Relaxed structures: Im-3 IrSb3(110) on P-4m2 InGaSb2(100) [zincblende (110)]

1 cell of IrSb3(110) on 2 of InGaSb2(100), with [1-1-1] along [011]; the film is strained by −2.8% and −4.3% in the plane and +2.9% along its normal. The learned potential PET-MAD placed the film on the substrate, for up to three pairs of terminations. DFT then relaxed up to 6 Å on each side of the interface, with the rest of the substrate held and the rest of the film rigid, and the same atoms of each slab alone.

The interface (10 Ga, 10 In, 16 Ir and 68 Sb atoms), relaxed in r2SCAN+rVV10:
104
Lattice="4.4447 6.3882 0 -4.4447 6.3882 0 0 0 61.44" pbc="T T F"
Sb -2.229 4.46 6.708
Sb 2.215 4.46 6.708
In -0.007 5.939 7.459
In -0.007 12.327 7.459
Ga -2.217 3.246 9.09
Ga 2.228 3.246 9.09
Sb 0.003 1.752 9.15
Sb 0.003 8.14 9.15
In 0 0 11.368
Sb -2.222 4.681 11.368
Sb 2.222 4.681 11.368
In 0 6.388 11.368
Sb 0 1.708 13.59
Ga -2.222 3.194 13.59
Ga 2.222 3.194 13.59
Sb 0 8.096 13.59
In 0 0 15.812
Sb -2.222 4.681 15.812
Sb 2.222 4.681 15.812
In 0 6.388 15.812
Sb 0 1.708 18.035
Ga -2.222 3.194 18.035
Ga 2.222 3.194 18.035
Sb 0 8.096 18.035
In 0 0 20.257
Sb -2.222 4.681 20.257
Sb 2.222 4.681 20.257
In 0 6.388 20.257
Ga 2.216 3.19 22.445
Sb 0.03 8.148 22.448
Sb 0.004 1.69 22.508
Ga -2.183 3.223 22.475
Sb 2.248 4.693 24.626
In -0.002 6.349 24.556
Sb -2.216 4.686 24.704
In 0.013 0.045 24.794
Ga -2.212 9.339 26.633
Sb -0.17 1.802 27.029
Sb -0.132 7.721 27.042
Ga -2.263 3.74 27.25
Ir -0.104 10.049 28.208
Sb -1.111 5.883 28.975
Sb -4.027 6.08 28.997
Sb 1.965 3.637 29.364
Sb -0.998 2.722 30.382
Sb 0.606 9.067 30.453
Ir -0.275 0.47 31.44
Sb 1.964 5.59 31.366
Ir -0.271 6.812 31.406
Sb -2.476 8.056 31.499
Sb -1.115 4.647 32.548
Sb 0.568 11.069 32.56
Sb 1.95 3.606 33.531
Sb 0.493 7.777 33.747
Sb 3.397 7.785 33.758
Ir -0.273 3.643 34.812
Ir -0.273 10.031 34.813
Sb 0.489 5.896 35.868
Sb 3.397 5.89 35.873
Sb -2.497 3.676 36.092
Sb 0.562 2.653 37.099
Sb -1.114 9.03 37.095
Sb -2.492 5.583 38.141
Ir -0.271 0.449 38.193
Ir -0.273 6.837 38.195
Sb 1.949 8.088 38.247
Sb 0.567 4.643 39.293
Sb -1.106 11.023 39.287
Sb -2.493 3.606 40.296
Sb 0.504 1.396 40.514
Sb -1.033 7.778 40.52
Ir -0.273 3.643 41.576
Ir -0.273 10.031 41.575
Sb -3.956 5.896 42.63
Sb -1.047 5.89 42.636
Sb 1.948 3.676 42.854
Sb -1.114 2.642 43.857
Sb 0.562 9.041 43.862
Sb 1.953 5.583 44.904
Ir -0.273 0.449 44.957
Ir -0.271 6.837 44.956
Sb -2.496 8.088 45.01
Sb -1.106 4.635 46.05
Sb 0.567 11.032 46.056
Sb 1.952 3.606 47.059
Sb 0.504 7.784 47.277
Sb 3.411 7.778 47.283
Ir -0.273 3.643 48.338
Ir -0.273 10.031 48.339
Sb 0.489 5.896 49.393
Sb 3.397 5.89 49.399
Sb -2.497 3.691 49.659
Sb -1.141 8.967 50.524
Sb 0.527 2.576 50.605
Sb -2.469 5.591 51.739
Ir -0.26 6.88 51.729
Ir 4.154 6.797 51.761
Sb 1.964 8.174 51.9
Sb 0.607 4.644 52.674
Sb -1.069 10.805 52.698
Sb -2.509 3.742 54.032
Sb -1.011 8.036 54.038
Sb 0.572 1.222 54.143
Ir -0.109 3.56 54.771

The strained slab of Im-3 IrSb3(110) alone (16 Ir and 48 Sb atoms), relaxed in r2SCAN+rVV10:
64
Lattice="4.4447 6.3882 0 -4.4447 6.3882 0 0 0 40.32" pbc="T T F"
Ir -0.12 10.159 6.937
Sb -3.917 6.104 7.567
Sb 1.958 3.551 7.73
Sb -0.969 5.706 7.721
Sb -1.048 2.915 9.021
Sb 0.617 9.085 9.037
Sb 1.98 5.587 9.825
Ir -0.269 0.551 9.967
Ir -0.242 6.848 10.017
Sb -2.449 8.136 10.019
Sb 0.536 11.151 11.124
Sb -1.128 4.758 11.205
Sb 1.972 3.662 12.084
Sb 0.53 7.845 12.345
Sb 3.417 7.842 12.335
Ir -0.251 3.71 13.399
Ir -0.251 10.098 13.4
Sb 0.511 5.963 14.454
Sb 3.419 5.958 14.46
Sb -2.474 3.744 14.678
Sb 0.584 2.721 15.686
Sb -1.091 9.098 15.681
Sb -2.47 5.65 16.728
Ir -0.249 0.516 16.78
Ir -0.251 6.904 16.781
Sb 1.971 8.155 16.834
Sb 0.589 4.711 17.879
Sb -1.084 11.09 17.874
Sb -2.471 3.673 18.883
Sb 0.526 1.463 19.101
Sb -1.011 7.845 19.107
Ir -0.251 3.71 20.163
Ir -0.251 10.098 20.162
Sb -3.933 5.963 21.217
Sb -1.025 5.958 21.223
Sb 1.97 3.744 21.441
Sb -1.091 2.709 22.444
Sb 0.584 9.109 22.449
Ir -0.251 0.516 23.544
Sb 1.975 5.65 23.491
Ir -0.249 6.904 23.543
Sb -2.474 8.155 23.597
Sb -1.084 4.702 24.636
Sb 0.589 11.099 24.642
Sb 1.974 3.673 25.645
Sb -1.011 1.457 25.869
Sb 0.526 7.852 25.864
Ir -0.251 3.71 26.925
Ir -0.251 10.098 26.926
Sb 0.511 5.963 27.98
Sb 3.419 5.958 27.985
Sb -2.474 3.758 28.245
Sb -1.119 9.034 29.111
Sb 0.549 2.644 29.191
Ir -0.268 0.476 30.348
Sb -2.447 5.658 30.325
Ir -0.238 6.947 30.316
Sb 1.986 8.241 30.486
Sb 0.629 4.711 31.261
Sb -1.047 10.872 31.285
Sb -2.486 3.809 32.619
Sb -0.989 8.103 32.624
Sb 0.594 1.29 32.729
Ir -0.086 3.627 33.358

The interface (10 Ga, 10 In, 16 Ir and 68 Sb atoms), relaxed in r2SCAN+rVV10:
104
Lattice="4.4447 6.3882 0 -4.4447 6.3882 0 0 0 61.44" pbc="T T F"
Sb -0.003 1.559 6.63
Sb -0.003 7.947 6.63
Ga -2.225 9.146 7.491
Ga 2.219 9.146 7.491
In 0.003 0.08 9.063
In 0.003 6.468 9.063
Sb -2.223 4.735 9.223
Sb 2.222 4.735 9.223
Sb 0 1.708 11.391
Ga -2.222 3.194 11.391
Ga 2.222 3.194 11.391
Sb 0 8.096 11.391
In 0 0 13.613
Sb -2.222 4.681 13.613
Sb 2.222 4.681 13.613
In 0 6.388 13.613
Sb 0 1.708 15.835
Ga -2.222 3.194 15.835
Ga 2.222 3.194 15.835
Sb 0 8.096 15.835
In 0 0 18.058
Sb -2.222 4.681 18.058
Sb 2.222 4.681 18.058
In 0 6.388 18.058
Sb 0 1.708 20.28
Ga -2.222 3.194 20.28
Ga 2.222 3.194 20.28
Sb 0 8.096 20.28
In -0.01 0.014 22.487
Sb -2.198 4.746 22.46
Sb 2.231 4.672 22.5
In 0.044 6.428 22.532
Sb -0.039 1.792 24.642
Ga 2.16 9.636 24.627
Ga 2.223 3.195 24.712
Sb 0.016 8.105 24.782
In 0.081 12.571 26.571
Sb 2.157 4.708 26.913
Sb -2.12 4.436 27.071
In 0.167 6.797 27.308
Ir -2.292 6.723 28.324
Sb 1.219 9.043 29.029
Sb -1.729 9.128 29.052
Sb 4.24 6.662 29.488
Sb 1.291 5.783 30.452
Sb -1.552 5.749 30.554
Sb -0.195 2.254 31.448
Ir -2.423 3.493 31.493
Ir 2.011 3.53 31.506
Sb -0.191 11.11 31.605
Sb -1.589 7.745 32.645
Sb 1.176 7.707 32.621
Sb 4.237 6.671 33.621
Sb -1.663 4.451 33.832
Sb 1.239 4.457 33.833
Ir -2.43 6.704 34.897
Ir 2.014 6.704 34.896
Sb -1.668 2.57 35.951
Sb 1.24 2.564 35.956
Sb -0.209 6.738 36.175
Sb -3.271 5.704 37.178
Sb 2.85 5.715 37.183
Sb -0.204 8.645 38.225
Ir -2.43 3.511 38.278
Ir 2.017 3.511 38.276
Sb -0.208 4.762 38.331
Sb -3.263 7.697 39.37
Sb 2.855 7.705 39.376
Sb -0.205 6.668 40.379
Sb 2.792 4.458 40.597
Sb 1.254 10.84 40.603
Ir -2.43 6.704 41.658
Ir 2.015 6.704 41.659
Sb -1.668 8.958 42.714
Sb 1.24 8.952 42.719
Sb -0.209 0.35 42.938
Sb -1.595 5.715 43.945
Sb 1.174 5.704 43.941
Sb -0.204 2.257 44.987
Ir -2.428 3.511 45.039
Ir 2.015 3.511 45.041
Sb -0.208 11.15 45.093
Sb -1.59 7.705 46.139
Sb 1.181 7.697 46.133
Sb 4.239 6.668 47.142
Sb -1.652 4.458 47.36
Sb 1.254 4.452 47.366
Ir -2.43 6.704 48.422
Ir 2.014 6.704 48.421
Sb -1.668 2.57 49.476
Sb 1.24 2.564 49.482
Sb -0.209 6.753 49.742
Sb -3.297 5.641 50.608
Sb 2.815 5.638 50.688
Ir 1.997 3.47 51.845
Ir -2.417 3.553 51.812
Sb -0.181 8.652 51.822
Sb -0.193 4.848 51.983
Sb -3.226 7.478 52.781
Sb 2.895 7.706 52.757
Sb -3.168 4.71 54.121
Sb -0.221 6.804 54.116
Sb 2.859 4.284 54.226
Ir 2.179 6.622 54.855
